Relaxed point defects in Y4Al4O11 (P1)

Each is one defect in a periodic cell, named by the atoms that it adds and removes. Nearby atoms may have rearranged, and its site needn't be the most stable one. Unless it was free, the lattice is the bulk crystal's, which may come from another functional.

Sr in place of one Y atom (Al16O44SrY15, charge -1), loosely relaxed in r2SCAN:
76
Lattice="10.3658 -0.0082 0.0011 5.1541 -5.3199 -7.3733 -5.1737 5.3062 -7.3775" pbc="T T T"
Al 2.622 0.248 -12.902
Al 7.816 0.254 -12.907
O 1.119 -0.875 -12.574
O 6.298 -0.845 -12.577
O 4.775 -2.499 -11.061
O 9.943 -2.524 -11.066
O 3.03 0.167 -11.053
O 8.229 0.155 -11.055
Y 0.105 0.536 -11.073
Y 5.286 0.546 -11.064
Y 2.534 -2.156 -11.023
Y 7.722 -2.129 -11.023
O 1.109 -0.85 -9.541
O 6.296 -0.833 -9.539
Al 5.215 -2.396 -9.225
Al 10.404 -2.417 -9.223
Al 2.615 0.259 -9.21
Al 7.815 0.264 -9.214
Al 0.061 2.9 -9.218
Al 5.263 2.928 -9.206
O 4.125 -3.93 -8.888
O 9.307 -3.941 -8.881
O 3.698 -1.281 -8.906
O 8.881 -1.3 -8.902
O -1.052 1.368 -8.886
O 4.132 1.396 -8.918
O -1.456 4.007 -8.897
O 3.774 4.054 -8.856
Y 5.183 -5.293 -7.361
O 7.408 -4.947 -7.387
O 12.551 -4.942 -7.378
Y 2.686 -2.676 -7.372
Y 7.861 -2.666 -7.351
O 5.638 -2.283 -7.399
O 10.835 -2.289 -7.379
Y 0 0.003 -7.389
Y 5.18 -0.01 -7.377
O 2.217 0.384 -7.371
O 7.392 0.379 -7.379
Y -2.473 2.642 -7.369
Y 2.697 2.651 -7.374
O 0.477 3.022 -7.356
O 5.678 3.028 -7.372
O 4.117 -3.942 -5.867
O 3.71 -1.285 -5.865
O 8.935 -1.256 -5.877
O -1.019 1.374 -5.853
O 4.155 1.372 -5.87
O 3.734 4.03 -5.852
O 9.319 -3.929 -5.82
O -1.444 4.039 -5.847
Al 5.217 -2.392 -5.533
Al 10.426 -2.38 -5.53
Al 7.824 0.247 -5.514
Al 2.653 0.266 -5.521
Al 0.057 2.923 -5.52
Al 5.235 2.912 -5.529
O 6.656 -3.572 -5.302
O 6.276 -0.819 -5.276
O 11.937 -3.502 -5.232
O 1.142 -0.819 -5.22
O 1.578 1.824 -5.182
O 6.747 1.817 -5.204
O 4.781 -2.5 -3.692
O 10.174 -2.485 -3.673
Y 2.511 -2.125 -3.653
O 3.085 0.156 -3.678
O 8.22 0.249 -3.669
Y 0.097 0.533 -3.692
Y 5.337 0.516 -3.688
Sr 7.785 -2.252 -3.647
O 1.149 -0.801 -2.142
O 6.282 -0.801 -2.096
Al 7.839 0.236 -1.839
Al 2.672 0.255 -1.841
Y 5.19 -0.01 -0.011

Sr in place of one Y atom (Al16O44SrY15, charge +1), loosely relaxed in r2SCAN:
76
Lattice="10.3658 -0.0082 0.0011 5.1541 -5.3199 -7.3733 -5.1737 5.3062 -7.3775" pbc="T T T"
Al 2.623 0.253 -12.894
Al 7.794 0.255 -12.915
O 1.155 -0.898 -12.597
O 6.307 -0.86 -12.614
Y -0.009 0.423 -11.17
O 4.814 -2.491 -11.058
O 9.973 -2.483 -11.058
Y 2.573 -2.181 -11.054
O 8.173 0.169 -11.053
Y 5.287 0.515 -11.076
Y 7.721 -2.141 -11.015
O 3.009 0.198 -11.01
O 1.13 -0.758 -9.541
O 6.308 -0.834 -9.511
Al 5.249 -2.428 -9.208
Al 10.414 -2.399 -9.215
Al 2.739 0.096 -9.163
Al 7.844 0.249 -9.203
Al -0.127 3.041 -9.213
Al 5.211 2.953 -9.208
O -0.944 1.378 -8.954
O 4.122 -3.944 -8.892
O 9.31 -3.934 -8.896
O 3.746 -1.336 -8.872
O 8.901 -1.279 -8.904
O 4.037 1.429 -8.942
O -1.549 4.04 -8.881
O 3.74 4.04 -8.862
Y 5.199 -5.268 -7.378
Y 10.33 -5.287 -7.357
O 12.545 -4.962 -7.386
O 7.406 -4.927 -7.381
O 5.655 -2.306 -7.38
O 10.841 -2.287 -7.381
Y 5.229 -0.015 -7.356
Y 10.345 -0.013 -7.357
O 7.444 0.398 -7.383
O 2.188 0.455 -7.434
O 0.514 2.997 -7.442
O 5.643 3.016 -7.381
Y 2.697 -2.705 -7.346
Y 7.879 -2.661 -7.342
Y -2.516 2.665 -7.313
Y 2.76 2.716 -7.267
O 3.707 -1.286 -5.858
O 4.16 1.375 -5.862
O -1.418 4.049 -5.857
O 4.112 -3.951 -5.845
O 9.311 -3.92 -5.799
O 8.933 -1.258 -5.847
O -1.015 1.39 -5.843
O 3.769 4.059 -5.81
Al 5.227 -2.397 -5.523
Al 10.429 -2.382 -5.53
Al 7.831 0.245 -5.504
Al 2.653 0.269 -5.532
Al 0.067 2.922 -5.542
Al 5.25 2.913 -5.522
O 6.639 -3.599 -5.274
O 6.279 -0.818 -5.282
O 11.929 -3.504 -5.247
O 1.141 -0.81 -5.245
O 1.589 1.834 -5.21
O 6.747 1.813 -5.216
O 10.201 -2.498 -3.665
Sr 7.816 -2.247 -3.687
Y 2.493 -2.109 -3.676
O 3.066 0.164 -3.682
O 8.196 0.263 -3.663
Y 0.079 0.534 -3.701
Y 5.317 0.528 -3.701
O 4.858 -2.554 -3.649
O 6.259 -0.866 -2.121
O 1.118 -0.803 -2.143
Al 7.833 0.214 -1.839
Al 2.632 0.294 -1.849

Sr in place of one Y atom (Al16O44SrY15, atomic moments summing to 0.4 μB), relaxed in r2SCAN:
76
Lattice="10.3658 -0.0082 0.0011 5.1541 -5.3199 -7.3733 -5.1737 5.3062 -7.3775" pbc="T T T"
Al 2.621 0.251 -12.897
Al 7.809 0.25 -12.91
O 1.133 -0.883 -12.583
O 6.302 -0.853 -12.594
O 4.795 -2.498 -11.059
O 9.959 -2.507 -11.062
O 8.209 0.157 -11.056
Y 0.056 0.492 -11.113
Y 5.289 0.527 -11.072
Y 2.555 -2.17 -11.047
Y 7.724 -2.135 -11.021
O 3.022 0.18 -11.031
O 1.121 -0.808 -9.54
O 6.302 -0.836 -9.527
Al 5.23 -2.413 -9.216
Al 10.409 -2.407 -9.219
Al 2.689 0.161 -9.186
Al 7.829 0.261 -9.213
Al 5.243 2.933 -9.204
Al -0.04 2.982 -9.219
O 4.122 -3.939 -8.888
O 9.308 -3.938 -8.889
O 3.72 -1.31 -8.888
O 8.892 -1.29 -8.9
O -0.993 1.373 -8.919
O 4.093 1.401 -8.925
O -1.499 4.022 -8.891
O 3.757 4.043 -8.858
Y 5.189 -5.285 -7.369
Y 10.335 -5.305 -7.365
O 12.547 -4.954 -7.382
O 7.405 -4.936 -7.384
Y 2.691 -2.694 -7.357
O 5.648 -2.293 -7.39
O 10.837 -2.295 -7.379
Y 5.212 -0.01 -7.367
Y 10.346 -0.017 -7.368
O 2.193 0.423 -7.41
O 7.424 0.384 -7.38
O 0.493 3.016 -7.399
O 5.666 3.022 -7.374
Y 7.869 -2.663 -7.347
Y -2.491 2.649 -7.339
Y 2.729 2.683 -7.325
O 4.116 -3.948 -5.857
O 3.707 -1.282 -5.871
O 8.934 -1.26 -5.859
O 4.156 1.372 -5.87
O -1.434 4.043 -5.851
O 9.313 -3.924 -5.807
O -1.017 1.38 -5.847
O 3.747 4.037 -5.837
Al 5.218 -2.391 -5.531
Al 10.426 -2.384 -5.528
Al 7.827 0.244 -5.507
Al 2.651 0.268 -5.532
Al 0.061 2.922 -5.534
Al 5.241 2.913 -5.526
O 6.645 -3.584 -5.283
O 6.274 -0.816 -5.282
O 11.935 -3.506 -5.237
O 1.14 -0.814 -5.235
O 1.583 1.83 -5.2
O 6.746 1.813 -5.213
O 4.807 -2.518 -3.674
O 10.194 -2.492 -3.667
Sr 7.799 -2.252 -3.656
Y 2.503 -2.11 -3.671
O 3.072 0.165 -3.682
O 8.208 0.258 -3.666
Y 0.087 0.533 -3.697
Y 5.321 0.522 -3.698
O 1.135 -0.803 -2.142
O 6.264 -0.824 -2.108
Al 7.836 0.223 -1.839
Al 2.652 0.274 -1.845
